Relaxed surfaces of PrH3 (C2/m)

Miller indices refer to the conventional cell with roughly a = 27.7 Å, b = 5.1 Å, c = 4.1 Å, beta = 98.0°. A slab's termination, or an adsorbate's site, needn't be the most stable one. Unless it was free, the lattice is the bulk crystal's, which may come from another functional.

A (11-1) slab (84 H and 28 Pr atoms), relaxed in PBEsol with the first 39 atoms held:
112
Lattice="6.494 0 0 3.2617 13.7502 0 0 0 28.018" pbc="T T F"
H 6.832 5.909 11.711
H 3.534 11.769 11.802
Pr 4.868 1.952 12.139
Pr 8.051 7.853 12.227
Pr 4.745 9.812 12.303
Pr 4.728 13.742 12.33
Pr 1.449 3.922 12.357
Pr 4.638 5.88 12.433
Pr 7.821 11.781 12.522
H 2.66 1.964 12.858
H 5.856 7.825 12.949
H 2.549 9.832 13.062
H 8.998 13.741 13.143
H 5.673 3.899 13.21
H 2.332 5.907 13.295
H 5.509 11.767 13.372
H 0.56 1.963 13.473
H 3.742 7.835 13.563
H 6.869 9.816 13.717
H 6.718 13.74 13.912
H 3.306 3.913 14.106
H 6.433 5.894 14.26
H 3.12 11.766 14.351
H 4.665 1.962 14.451
H 7.842 7.822 14.528
H 4.502 9.83 14.614
H 4.438 13.739 14.68
H 1.131 3.897 14.761
H 4.318 5.904 14.874
H 7.514 11.764 14.965
Pr 2.354 1.948 15.302
Pr 5.537 7.849 15.39
Pr 5.429 3.917 15.52
Pr 8.725 9.807 15.467
Pr 8.708 13.737 15.493
Pr 2.124 5.875 15.597
Pr 5.307 11.777 15.685
H 6.64 1.96 16.021
H 3.342 7.82 16.113
H 1.732 3.967 8.03
H 2.782 1.731 8.138
H 5.068 5.97 8.072
H 6.31 8.037 8.142
H 8.305 11.733 8.158
H 3.063 9.703 8.254
H 9.559 13.748 8.311
H 4.996 1.979 8.457
H 6.053 3.977 8.454
H 2.798 6 8.494
H 5.962 11.801 8.489
Pr 4.011 0.005 9.109
Pr 0.678 2.092 9.082
Pr 3.859 3.927 9.065
Pr 4.119 7.77 9.14
Pr 7.125 5.871 9.186
Pr 7.321 9.896 9.183
Pr 3.804 11.755 9.363
H 8.343 7.875 9.716
H 5.06 9.832 9.773
H 1.722 0.024 9.907
H 1.665 3.946 10.115
H 4.85 5.759 10.169
H 3.484 1.953 10.277
H 8.067 11.865 10.271
H 6.191 7.819 10.401
H 5.875 0.463 10.545
H 2.87 9.873 10.545
H 5.851 3.478 10.683
H 2.477 5.966 11.056
H 5.662 11.741 11.12
H 0.832 1.967 11.305
H 3.876 7.835 11.364
H 7.041 9.835 11.419
H 6.984 13.737 11.429
H 3.673 3.914 11.46
H 6.532 9.821 16.287
H 6.499 13.733 16.34
H 3.149 3.893 16.358
H 6.294 5.904 16.432
H 2.978 11.76 16.542
H 4.519 1.977 16.604
H 7.699 7.788 16.691
H 4.345 9.821 16.779
H 4.243 13.705 16.919
H 7.344 3.939 17.212
H 3.966 5.887 17.39
H 2.158 1.923 17.541
H 7.142 11.752 17.493
H 5.342 7.868 17.612
H 8.542 9.799 17.69
H 8.485 13.725 17.704
H 5.122 3.865 17.952
H 1.829 5.92 18.085
H 5.062 11.768 18.126
Pr 6.339 1.846 18.515
Pr 2.829 3.857 18.599
Pr 3.052 7.91 18.589
Pr 3.027 0.007 18.676
Pr 6.044 5.938 18.66
Pr 6.288 9.792 18.656
Pr 9.285 11.776 18.814
H 4.155 2.039 19.173
H 7.359 7.754 19.231
H 4.097 9.906 19.324
H 4.106 13.614 19.385
H 7.118 4.004 19.546
H 1.902 1.962 19.643
H 3.874 5.712 19.651
H 5.114 7.806 19.693
H 6.941 11.765 19.726
H 5.111 0.022 19.756
H 8.366 9.778 19.755

A (100) slab (21 H and 7 Pr atoms), relaxed in PBEsol:
28
Lattice="4.0404 0 0 0 5.084 0 0 0 27.3928" pbc="T T F"
H 0.06 1.377 7.717
H 0.06 3.707 7.717
Pr 2.107 2.542 8.002
H 2.079 0 8.145
Pr 4.025 0 9.663
H 3.616 2.542 9.718
H 1.834 1.362 9.845
H 1.834 3.722 9.845
H 2.54 0 11.695
H 0.308 1.266 11.691
H 0.308 3.819 11.691
Pr 2.266 2.542 11.765
Pr 0 0 13.696
H 2.02 1.217 13.696
H 0 2.542 13.696
H 2.02 3.867 13.696
Pr 1.775 2.542 15.628
H 1.501 0 15.698
H 3.732 1.266 15.702
H 3.732 3.819 15.702
H 2.207 1.362 17.547
H 2.207 3.722 17.547
Pr 0.015 0 17.73
H 0.424 2.542 17.675
H 1.961 0 19.248
Pr 1.934 2.542 19.391
H 3.98 1.377 19.675
H 3.98 3.707 19.675

A (11-1) slab (84 H and 28 Pr atoms), relaxed in PBEsol with the first 41 atoms held:
112
Lattice="6.494 0 0 3.2617 13.7502 0 0 0 28.0588" pbc="T T F"
H 7.016 9.834 11.84
H 6.952 13.743 11.906
H 3.645 3.901 11.987
H 6.832 5.909 12.1
H 3.534 11.769 12.191
Pr 4.868 1.952 12.528
Pr 8.051 7.853 12.616
Pr 1.449 3.922 12.746
Pr 4.745 9.812 12.693
Pr 4.728 13.742 12.719
Pr 4.638 5.88 12.823
Pr 7.821 11.781 12.911
H 2.66 1.964 13.247
H 5.856 7.825 13.339
H 2.549 9.832 13.451
H 8.998 13.741 13.532
H 5.673 3.899 13.599
H 2.332 5.907 13.685
H 5.509 11.767 13.761
H 0.56 1.963 13.862
H 3.742 7.835 13.953
H 6.869 9.816 14.106
H 6.718 13.74 14.301
H 3.306 3.913 14.495
H 6.433 5.894 14.649
H 3.12 11.766 14.74
H 4.665 1.962 14.841
H 7.842 7.822 14.917
H 4.502 9.83 15.003
H 4.438 13.739 15.07
H 1.131 3.897 15.151
H 4.318 5.904 15.263
H 7.514 11.764 15.355
Pr 2.354 1.948 15.691
Pr 5.537 7.849 15.779
Pr 5.429 3.917 15.909
Pr 8.725 9.807 15.856
Pr 8.708 13.737 15.882
Pr 2.124 5.875 15.986
Pr 5.307 11.777 16.074
H 6.64 1.96 16.41
H 3.241 1.959 8.533
H 1.822 3.941 8.483
H 5.041 5.869 8.522
H 5.075 9.871 8.464
H 8.194 11.759 8.522
H 5.093 13.66 8.452
H 6.448 7.812 8.6
H 2.839 9.679 8.806
H 6.091 0.078 8.87
H 6.088 3.791 8.93
H 2.815 5.997 9.01
H 6.063 11.766 9.252
Pr 0.918 1.927 9.402
Pr 4.127 7.871 9.472
Pr 3.891 3.964 9.571
Pr 7.11 5.829 9.639
Pr 7.171 9.838 9.554
Pr 3.858 11.755 9.563
Pr 7.17 13.694 9.569
H 5.13 1.98 10.154
H 8.341 7.799 10.213
H 1.633 3.892 10.541
H 4.952 9.871 10.498
H 4.905 13.677 10.507
H 4.809 5.905 10.606
H 8.056 11.769 10.664
H 3.006 1.951 10.778
H 6.233 7.836 10.874
H 2.729 9.715 11.293
H 5.87 0.039 11.424
H 5.808 3.952 11.5
H 2.474 5.865 11.594
H 0.676 1.974 11.686
H 5.692 11.775 11.73
H 3.886 7.803 11.76
H 3.357 7.9 16.692
H 3.192 0 16.834
H 3.152 3.907 16.818
H 6.474 9.8 16.813
H 6.306 5.892 16.872
H 2.906 11.765 16.897
H 4.517 2.017 17.205
H 7.657 7.702 17.344
H 7.369 3.91 17.712
H 4.375 10.348 17.733
H 4.339 13.24 17.736
H 4.009 5.922 17.836
H 2.119 1.833 17.972
H 5.308 7.978 18.046
H 6.783 11.77 17.968
H 8.496 9.784 18.35
H 5.229 0.002 18.358
H 5.194 3.959 18.486
H 1.924 5.845 18.63
Pr 6.426 2.026 18.872
Pr 3.147 7.762 19
Pr 2.94 3.821 19.051
Pr 6.171 5.996 19.087
Pr 6.225 9.813 19.135
Pr 3.074 11.776 19.077
Pr 6.229 13.748 19.129
H 4.285 1.931 19.795
H 5.214 11.781 19.794
H 0.674 0.033 19.926
H 7.497 7.878 19.892
H 3.952 9.788 19.944
H 7.182 4.05 19.986
H 1.936 2.002 20.088
H 3.958 5.689 20.071
H 7.456 11.778 20.136
H 5.173 7.789 20.152

A (710) slab (84 H and 28 Pr atoms), relaxed in PBEsol with the first 35 atoms held:
112
Lattice="4.0404 0 0 2.0438 22.4877 0 0 0 27.9905" pbc="T T F"
Pr 2.044 2.373 12.439
Pr 4.312 5.584 12.442
Pr 2.016 8.799 12.438
Pr 3.942 12.008 12.442
Pr 2.189 15.226 12.435
Pr 4.115 18.435 12.44
Pr 5.86 21.651 12.436
H 1.712 0.168 13.229
H 4.064 3.351 13.194
H 2.375 6.605 13.214
H 3.976 9.773 13.217
H 1.833 13.029 13.196
H 4.298 16.213 13.233
H 2.155 19.435 13.186
H 3.5 1.167 14
H 2.044 4.385 13.993
H 4.628 7.602 13.987
H 1.802 10.807 13.997
H 3.629 14.03 13.983
H 2.502 17.227 14.003
H 4.329 20.451 13.989
H 1.712 2.165 14.772
H 4.064 5.419 14.792
H 2.375 8.601 14.757
H 3.976 11.822 14.801
H 1.833 15.044 14.753
H 4.298 18.228 14.79
H 2.155 21.484 14.769
Pr 3.816 3.186 15.545
Pr 2.044 6.396 15.548
Pr 2.016 12.822 15.546
Pr 2.189 19.249 15.544
Pr 4.115 22.458 15.549
Pr 4.312 9.606 15.55
Pr 3.942 16.031 15.551
H 2.037 2.608 8.201
H 2.104 9.014 8.231
H 1.966 15.462 8.214
H 2.147 0.366 8.41
H 1.952 6.771 8.432
H 2.164 13.203 8.431
H 4.028 3.873 8.55
H 3.945 16.705 8.495
H 2.033 19.787 8.456
H 4.165 10.267 8.558
Pr 4.094 1.633 9.198
Pr 4.09 8.017 9.235
Pr 4.063 14.428 9.245
Pr 1.923 17.472 9.349
Pr 2.011 4.662 9.411
Pr 2.145 11.068 9.398
Pr 4.083 20.795 9.451
H 2.072 21.856 9.888
H 4 5.771 9.984
H 4.201 12.201 9.962
H 3.905 18.562 9.987
H 2.317 2.519 10.225
H 1.784 8.977 10.238
H 2.32 15.439 10.215
H 2.164 0.237 10.819
H 5.632 19.752 10.836
H 0.558 3.624 10.881
H 1.802 6.745 10.878
H 3.576 10.063 10.899
H 2.399 13.209 10.862
H 4.518 16.496 10.861
H 4.08 1.41 11.534
H 2.378 4.559 11.638
H 3.99 7.824 11.562
H 1.8 11.005 11.628
H 4.253 14.252 11.555
H 2.207 17.481 11.601
H 3.754 20.624 11.654
H 1.7 4.196 16.33
H 2.387 10.621 16.323
H 4.33 20.274 16.315
H 0.098 0.946 16.4
H 4.026 7.345 16.404
H 4.072 13.769 16.408
H 1.849 17.096 16.355
H 2.185 14.965 16.866
H 3.485 5.116 17.043
H 4.592 11.505 17.008
H 3.703 18.161 17.011
H 2.563 21.215 17.045
H 2.284 2 17.057
H 1.833 8.362 17.111
H 1.691 6.171 17.699
H 4.352 22.276 17.729
H 2.232 12.743 17.771
H 4.13 15.872 17.806
H 4.128 3 17.977
H 4.005 9.435 17.991
H 1.926 19.073 17.951
Pr 2.084 4.132 18.569
Pr 2.003 10.587 18.575
Pr 3.986 20.172 18.551
Pr 4.04 0.75 18.742
Pr 4.095 7.214 18.739
Pr 2.088 16.773 18.689
Pr 4.098 13.653 18.827
H 2.085 14.64 19.259
H 4.106 4.943 19.394
H 4.028 11.366 19.377
H 4.048 18.02 19.437
H 1.964 20.987 19.394
H 2.129 1.99 19.527
H 1.923 8.455 19.553
H 2.059 6.2 19.7
H 4.029 22.239 19.725
H 2.01 12.547 19.833
H 4.096 15.781 19.87
